Relaxed structures from a DFT study of H2 adsorbed on Si(100)-(2×1), with one Cl on each dimer atom

They can include metastable forms and reference structures, such as a clean host or a free molecule. Learned potentials proposed many of the starting structures, and made any amorphous part.

A slab (Cl8H18Si56), relaxed in r2SCAN+rVV10 with the first 32 atoms held:
82
Lattice="10.8715 0 0 0 10.8715 0 0 0 28" pbc="T T F"
H 0.805 0.805 5.004
H 6.24 0.804 5
H 1.913 1.913 5.004
H 7.35 1.914 5
H 3.523 3.523 5.004
H 8.958 3.522 5
H 4.63 4.63 5.004
H 10.068 4.632 5
H 0.804 6.24 5
H 6.241 6.241 5.004
H 7.348 7.348 5.004
H 1.914 7.35 5
H 3.522 8.958 5
H 8.959 8.959 5.004
H 4.632 10.068 5
H 10.066 10.066 5.004
Si 0 0 5.927
Si 5.436 0 5.927
Si 2.718 2.718 5.927
Si 8.154 2.718 5.927
Si 0 5.436 5.927
Si 5.436 5.436 5.927
Si 2.718 8.154 5.927
Si 8.154 8.154 5.927
Si 4.077 1.359 7.286
Si 9.513 1.359 7.286
Si 1.359 4.077 7.286
Si 6.795 4.077 7.286
Si 4.077 6.795 7.286
Si 9.513 6.795 7.286
Si 1.359 9.513 7.286
Si 6.795 9.513 7.286
Si 8.132 0.022 8.643
Si 5.457 2.696 8.643
Si 10.85 2.74 8.643
Si 8.175 5.415 8.643
Si 2.696 5.458 8.643
Si 0.022 8.132 8.643
Si 5.414 8.176 8.643
Si 2.74 10.85 8.643
Si 1.359 1.359 9.922
Si 4.077 4.077 9.922
Si 6.795 6.795 9.922
Si 9.512 9.513 9.922
Si 6.795 1.359 10.077
Si 9.512 4.077 10.077
Si 1.359 6.795 10.077
Si 4.077 9.513 10.077
Si 0 0 11.244
Si 2.718 2.718 11.244
Si 5.436 5.436 11.244
Si 8.153 8.154 11.244
Si 5.435 0.001 11.474
Si 8.153 2.719 11.474
Si 0 5.436 11.474
Si 2.718 8.154 11.474
Si 9.578 1.294 12.724
Si 4.011 1.425 12.725
Si 1.424 4.012 12.724
Si 6.729 4.143 12.725
Si 4.142 6.729 12.724
Si 9.447 6.861 12.725
Si 6.86 9.448 12.724
Si 1.293 9.579 12.725
Si 2.214 0.505 13.937
Si 0.503 2.216 13.937
Si 4.932 3.222 13.938
Si 3.221 4.933 13.937
Si 7.649 5.94 13.938
Si 5.938 7.651 13.937
Si 10.367 8.658 13.937
Si 8.656 10.369 13.937
Cl 2.71 0.009 15.874
Cl 0.004 2.714 15.872
Cl 5.428 2.726 15.873
Cl 2.724 5.433 15.871
Cl 8.145 5.443 15.873
Cl 5.437 8.149 15.87
Cl 10.86 8.161 15.874
Cl 8.158 10.867 15.872
H 2.479 8.38 18.003
H 2.923 7.968 18.432

A slab (Cl8H18Si56), relaxed in r2SCAN+rVV10 with the first 32 atoms held:
82
Lattice="10.8715 0 0 0 10.8715 0 0 0 28" pbc="T T F"
H 0.805 0.805 5.004
H 6.24 0.804 5
H 1.913 1.913 5.004
H 7.35 1.914 5
H 3.523 3.523 5.004
H 8.958 3.522 5
H 4.63 4.63 5.004
H 10.068 4.632 5
H 0.804 6.24 5
H 6.241 6.241 5.004
H 7.348 7.348 5.004
H 1.914 7.35 5
H 3.522 8.958 5
H 8.959 8.959 5.004
H 4.632 10.068 5
H 10.066 10.066 5.004
Si 0 0 5.927
Si 5.436 0 5.927
Si 2.718 2.718 5.927
Si 8.154 2.718 5.927
Si 0 5.436 5.927
Si 5.436 5.436 5.927
Si 2.718 8.154 5.927
Si 8.154 8.154 5.927
Si 4.077 1.359 7.286
Si 9.513 1.359 7.286
Si 1.359 4.077 7.286
Si 6.795 4.077 7.286
Si 4.077 6.795 7.286
Si 9.513 6.795 7.286
Si 1.359 9.513 7.286
Si 6.795 9.513 7.286
Si 8.132 0.022 8.643
Si 5.458 2.696 8.643
Si 10.85 2.74 8.643
Si 8.176 5.414 8.643
Si 2.696 5.458 8.643
Si 0.022 8.132 8.643
Si 5.414 8.176 8.642
Si 2.74 10.85 8.643
Si 1.359 1.359 9.922
Si 4.077 4.077 9.922
Si 6.795 6.795 9.922
Si 9.513 9.513 9.922
Si 6.795 1.359 10.077
Si 9.513 4.077 10.077
Si 1.359 6.795 10.077
Si 4.077 9.513 10.077
Si 0 0 11.243
Si 2.718 2.718 11.244
Si 5.436 5.436 11.244
Si 8.154 8.154 11.243
Si 5.436 0 11.474
Si 8.154 2.718 11.473
Si 0 5.436 11.473
Si 2.718 8.154 11.473
Si 9.578 1.293 12.724
Si 4.011 1.425 12.724
Si 1.425 4.012 12.723
Si 6.729 4.142 12.724
Si 4.143 6.729 12.724
Si 9.447 6.86 12.723
Si 6.861 9.447 12.725
Si 1.294 9.578 12.724
Si 2.214 0.504 13.937
Si 0.504 2.215 13.936
Si 4.932 3.222 13.937
Si 3.221 4.933 13.937
Si 7.651 5.939 13.937
Si 5.94 7.65 13.937
Si 10.368 8.657 13.936
Si 8.658 10.368 13.937
Cl 2.71 0.008 15.872
Cl 0.006 2.713 15.87
Cl 5.429 2.727 15.872
Cl 2.721 5.429 15.871
Cl 8.151 5.441 15.87
Cl 5.443 8.146 15.873
Cl 10.868 8.158 15.87
Cl 8.163 10.864 15.873
H 0.213 5.087 18.226
H 10.652 5.69 18.215

A slab (Cl8H18Si56), relaxed in r2SCAN+rVV10 with the first 32 atoms held:
82
Lattice="10.8715 0 0 0 10.8715 0 0 0 28" pbc="T T F"
H 0.805 0.805 5.004
H 6.24 0.804 5
H 1.913 1.913 5.004
H 7.35 1.914 5
H 3.523 3.523 5.004
H 8.958 3.522 5
H 4.63 4.63 5.004
H 10.068 4.632 5
H 0.804 6.24 5
H 6.241 6.241 5.004
H 7.348 7.348 5.004
H 1.914 7.35 5
H 3.522 8.958 5
H 8.959 8.959 5.004
H 4.632 10.068 5
H 10.066 10.066 5.004
Si 0 0 5.927
Si 5.436 0 5.927
Si 2.718 2.718 5.927
Si 8.154 2.718 5.927
Si 0 5.436 5.927
Si 5.436 5.436 5.927
Si 2.718 8.154 5.927
Si 8.154 8.154 5.927
Si 4.077 1.359 7.286
Si 9.513 1.359 7.286
Si 1.359 4.077 7.286
Si 6.795 4.077 7.286
Si 4.077 6.795 7.286
Si 9.513 6.795 7.286
Si 1.359 9.513 7.286
Si 6.795 9.513 7.286
Si 8.132 0.022 8.643
Si 5.458 2.696 8.642
Si 10.85 2.74 8.643
Si 8.176 5.414 8.643
Si 2.697 5.457 8.642
Si 0.022 8.132 8.642
Si 5.415 8.175 8.642
Si 2.74 10.85 8.643
Si 1.359 1.359 9.922
Si 4.077 4.077 9.921
Si 6.795 6.795 9.922
Si 9.513 9.513 9.922
Si 6.795 1.359 10.076
Si 9.513 4.077 10.076
Si 1.359 6.795 10.076
Si 4.077 9.512 10.076
Si 0.001 0 11.244
Si 2.719 2.718 11.243
Si 5.436 5.436 11.244
Si 8.154 8.153 11.244
Si 5.437 0 11.473
Si 8.154 2.718 11.473
Si 0 5.436 11.473
Si 2.719 8.153 11.473
Si 9.578 1.293 12.724
Si 4.012 1.424 12.723
Si 1.425 4.012 12.723
Si 6.73 4.142 12.723
Si 4.143 6.729 12.725
Si 9.448 6.86 12.725
Si 6.861 9.447 12.725
Si 1.294 9.578 12.724
Si 2.215 0.504 13.935
Si 0.505 2.215 13.935
Si 4.934 3.221 13.935
Si 3.223 4.931 13.936
Si 7.651 5.939 13.938
Si 5.94 7.65 13.938
Si 10.369 8.657 13.938
Si 8.658 10.368 13.938
Cl 2.709 0.014 15.872
Cl 0.013 2.71 15.872
Cl 5.425 2.726 15.871
Cl 2.728 5.421 15.873
Cl 8.148 5.44 15.872
Cl 5.443 8.147 15.873
Cl 10.868 8.157 15.871
Cl 8.162 10.865 15.873
H 2.791 2.528 18.109
H 3.106 2.459 18.777

A slab (Cl8H18Si56), relaxed in r2SCAN+rVV10 with the first 32 atoms held:
82
Lattice="10.8715 0 0 0 10.8715 0 0 0 28" pbc="T T F"
H 0.805 0.805 5.004
H 6.24 0.804 5
H 1.913 1.913 5.004
H 7.35 1.914 5
H 3.523 3.523 5.004
H 8.958 3.522 5
H 4.63 4.63 5.004
H 10.068 4.632 5
H 0.804 6.24 5
H 6.241 6.241 5.004
H 7.348 7.348 5.004
H 1.914 7.35 5
H 3.522 8.958 5
H 8.959 8.959 5.004
H 4.632 10.068 5
H 10.066 10.066 5.004
Si 0 0 5.927
Si 5.436 0 5.927
Si 2.718 2.718 5.927
Si 8.154 2.718 5.927
Si 0 5.436 5.927
Si 5.436 5.436 5.927
Si 2.718 8.154 5.927
Si 8.154 8.154 5.927
Si 4.077 1.359 7.286
Si 9.513 1.359 7.286
Si 1.359 4.077 7.286
Si 6.795 4.077 7.286
Si 4.077 6.795 7.286
Si 9.513 6.795 7.286
Si 1.359 9.513 7.286
Si 6.795 9.513 7.286
Si 8.132 0.022 8.643
Si 5.458 2.696 8.642
Si 10.85 2.74 8.643
Si 8.176 5.414 8.642
Si 2.696 5.458 8.643
Si 0.022 8.132 8.643
Si 5.414 8.176 8.643
Si 2.74 10.85 8.643
Si 1.359 1.359 9.922
Si 4.077 4.077 9.922
Si 6.795 6.795 9.922
Si 9.513 9.513 9.922
Si 6.795 1.359 10.077
Si 9.513 4.077 10.077
Si 1.359 6.795 10.077
Si 4.077 9.513 10.077
Si 0 0 11.244
Si 2.719 2.718 11.243
Si 5.436 5.436 11.244
Si 8.154 8.154 11.243
Si 5.436 0 11.473
Si 8.154 2.718 11.473
Si 0 5.436 11.473
Si 2.718 8.154 11.474
Si 9.578 1.293 12.724
Si 4.011 1.424 12.724
Si 1.425 4.011 12.723
Si 6.729 4.142 12.724
Si 4.143 6.73 12.724
Si 9.447 6.86 12.723
Si 6.86 9.447 12.724
Si 1.294 9.578 12.725
Si 2.214 0.504 13.937
Si 0.503 2.215 13.937
Si 4.932 3.221 13.936
Si 3.221 4.932 13.936
Si 7.651 5.939 13.937
Si 5.94 7.65 13.937
Si 10.368 8.657 13.936
Si 8.657 10.368 13.937
Cl 2.711 0.008 15.873
Cl 0.004 2.718 15.87
Cl 5.431 2.725 15.871
Cl 2.725 5.428 15.872
Cl 8.152 5.442 15.87
Cl 5.443 8.147 15.872
Cl 10.863 8.158 15.872
Cl 8.162 10.866 15.872
H 10.665 5.215 18.404
H 10.104 4.883 18.758

A slab (Cl8H18Si56), relaxed in r2SCAN+rVV10 with the first 32 atoms held:
82
Lattice="10.8715 0 0 0 10.8715 0 0 0 28" pbc="T T F"
H 0.805 0.805 5.004
H 6.24 0.804 5
H 1.913 1.913 5.004
H 7.35 1.914 5
H 3.523 3.523 5.004
H 8.958 3.522 5
H 4.63 4.63 5.004
H 10.068 4.632 5
H 0.804 6.24 5
H 6.241 6.241 5.004
H 7.348 7.348 5.004
H 1.914 7.35 5
H 3.522 8.958 5
H 8.959 8.959 5.004
H 4.632 10.068 5
H 10.066 10.066 5.004
Si 0 0 5.927
Si 5.436 0 5.927
Si 2.718 2.718 5.927
Si 8.154 2.718 5.927
Si 0 5.436 5.927
Si 5.436 5.436 5.927
Si 2.718 8.154 5.927
Si 8.154 8.154 5.927
Si 4.077 1.359 7.286
Si 9.513 1.359 7.286
Si 1.359 4.077 7.286
Si 6.795 4.077 7.286
Si 4.077 6.795 7.286
Si 9.513 6.795 7.286
Si 1.359 9.513 7.286
Si 6.795 9.513 7.286
Si 8.132 0.022 8.643
Si 5.458 2.696 8.643
Si 10.85 2.74 8.643
Si 8.176 5.414 8.643
Si 2.696 5.458 8.643
Si 0.022 8.132 8.643
Si 5.414 8.176 8.643
Si 2.74 10.85 8.643
Si 1.359 1.359 9.922
Si 4.077 4.077 9.922
Si 6.795 6.795 9.922
Si 9.512 9.513 9.922
Si 6.795 1.359 10.077
Si 9.512 4.077 10.077
Si 1.359 6.795 10.077
Si 4.077 9.513 10.077
Si 0 0.001 11.244
Si 2.718 2.718 11.244
Si 5.436 5.436 11.244
Si 8.153 8.154 11.244
Si 5.436 0.001 11.474
Si 8.153 2.718 11.474
Si 0 5.436 11.474
Si 2.718 8.154 11.473
Si 9.578 1.294 12.725
Si 4.011 1.425 12.725
Si 1.424 4.012 12.725
Si 6.729 4.143 12.725
Si 4.142 6.729 12.724
Si 9.447 6.861 12.725
Si 6.86 9.448 12.725
Si 1.293 9.579 12.724
Si 2.214 0.504 13.937
Si 0.503 2.215 13.938
Si 4.932 3.222 13.938
Si 3.221 4.933 13.937
Si 7.65 5.94 13.938
Si 5.939 7.651 13.937
Si 10.368 8.658 13.937
Si 8.657 10.369 13.938
Cl 2.71 0.005 15.872
Cl 0.007 2.712 15.873
Cl 5.427 2.726 15.874
Cl 2.725 5.433 15.872
Cl 8.146 5.445 15.874
Cl 5.439 8.147 15.872
Cl 10.866 8.162 15.872
Cl 8.16 10.864 15.873
H 2.718 8.155 17.745
H 2.716 8.167 18.488
